Relaxed structures: Fm-3m ScAs(100) on Cmcm BaCu4S3(010)

5 cells of ScAs(100) on 2 of BaCu4S3(010), with [011] along [100]; the film is strained by +4.3% and +1.5% in the plane and −1.0% along its normal. The learned potential PET-MAD placed the film on the substrate, for up to three pairs of terminations. DFT then relaxed up to 6 Å on each side of the interface, with the rest of the substrate held and the rest of the film rigid, and the same atoms of each slab alone.

The strained slab of Fm-3m ScAs(100) alone (25 As and 25 Sc atoms), relaxed in r2SCAN+rVV10:
50
Lattice="3.9271 0 0 0 20.1642 0 0 0 24" pbc="T T F"
As 0.043 3.312 6.527
As 0.043 7.345 6.529
As 0.043 11.378 6.528
As 0.043 15.411 6.528
As 0.043 19.444 6.527
Sc 2.002 1.302 6.701
Sc 2.002 5.333 6.701
Sc 2.002 9.368 6.701
Sc 2.002 13.402 6.702
Sc 2.002 17.434 6.701
As 2.004 1.296 9.312
Sc 0.039 3.31 9.28
As 2.004 5.327 9.313
Sc 0.041 7.344 9.282
As 2.004 9.362 9.312
Sc 0.04 11.377 9.281
As 2.004 13.396 9.314
Sc 0.04 15.41 9.283
As 2.004 17.427 9.312
Sc 0.041 19.444 9.282
Sc 2.006 1.295 12.001
As 0.042 3.312 12.001
Sc 2.006 5.328 12.001
As 0.042 7.344 12.001
Sc 2.006 9.361 12.001
As 0.042 11.377 12.001
Sc 2.006 13.394 12.001
As 0.042 15.41 12.001
Sc 2.006 17.427 12.001
As 0.042 19.443 12.001
As 2.004 1.296 14.689
Sc 0.044 3.314 14.717
As 2.004 5.329 14.689
Sc 0.044 7.347 14.717
As 2.004 9.361 14.689
Sc 0.044 11.38 14.717
As 2.004 13.394 14.689
Sc 0.044 15.413 14.717
As 2.004 17.427 14.689
Sc 0.044 19.445 14.717
Sc 2.003 1.301 17.3
Sc 2.003 5.334 17.3
Sc 2.003 9.367 17.3
Sc 2.003 13.399 17.3
Sc 2.003 17.432 17.3
As 0.044 3.313 17.473
As 0.044 7.346 17.473
As 0.044 11.379 17.473
As 0.044 15.412 17.473
As 0.044 19.445 17.473
